Relaxed structures: P4/nmm ThOTe(001) on Fd-3m Ge(100)

1 cell of ThOTe(001) on 1 of Ge(100), with [010] along [011]; the film is strained by −3.1% and −3.1% in the plane and +6.8% along its normal. The learned potential PET-MAD placed the film on the substrate, for up to three pairs of terminations. DFT then relaxed up to 6 Å on each side of the interface, with the rest of the substrate held and the rest of the film rigid, and the same atoms of each slab alone.

The interface (16 Ge, 2 H, 6 O, 6 Te and 6 Th atoms), relaxed in r2SCAN+rVV10:
36
Lattice="4.0008 0 0 0 4.0008 0 0 0 60.48" pbc="T T F"
H 1.194 2.016 7.199
H 2.812 2.007 7.204
Ge 0.005 2.009 8.144
Ge 0.003 0.008 9.521
Ge 2.004 0.005 10.93
Ge 2.001 2.005 12.351
Ge 0 2 13.768
Ge 0 0 15.182
Ge 2 0 16.597
Ge 2 2 18.011
Ge 0 2 19.426
Ge 0 0 20.84
Ge 2 0 22.255
Ge 2 2 23.669
Ge 0 2.001 25.091
Ge 0 0 26.512
Ge 2.001 4 27.954
Ge 2.001 1.998 29.481
Te 0.001 0.001 31.064
Th 2.001 2.001 32.683
O 2.001 0.001 34.013
O 0.001 2.001 34.014
Th 0.001 0.001 35.346
Te 2.001 2.001 36.939
Te 3.999 0.002 39.312
Th 1.999 2.002 40.893
O 2.002 0.003 42.218
O 3.999 2 42.22
Th 0 0.001 43.547
Te 2.001 2.001 45.126
Te 3.999 0.002 47.499
Th 1.996 2.002 49.082
O 2.001 0.003 50.399
O 0.001 2.002 50.4
Th 3.996 0.002 51.715
Te 1.999 2.002 53.321

The strained slab of P4/nmm ThOTe(001) alone (6 O, 6 Te and 6 Th atoms), relaxed in r2SCAN+rVV10:
18
Lattice="4.0008 0 0 0 4.0008 0 0 0 35.84" pbc="T T F"
Te 0.001 3.999 6.742
Th 2 1.999 8.395
O 0.003 2 9.722
O 2.002 3.999 9.722
Th 0.001 3.999 11.052
Te 2.002 1.999 12.641
Te 4 0 15.014
Th 2 2.001 16.595
O 2.003 0.001 17.92
O 4 1.999 17.923
Th 0.001 4 19.25
Te 2.002 1.999 20.828
Te 4 0 23.201
Th 1.997 2 24.784
O 2.002 0.002 26.102
O 0.002 2 26.103
Th 3.997 0 27.418
Te 2 2.001 29.023
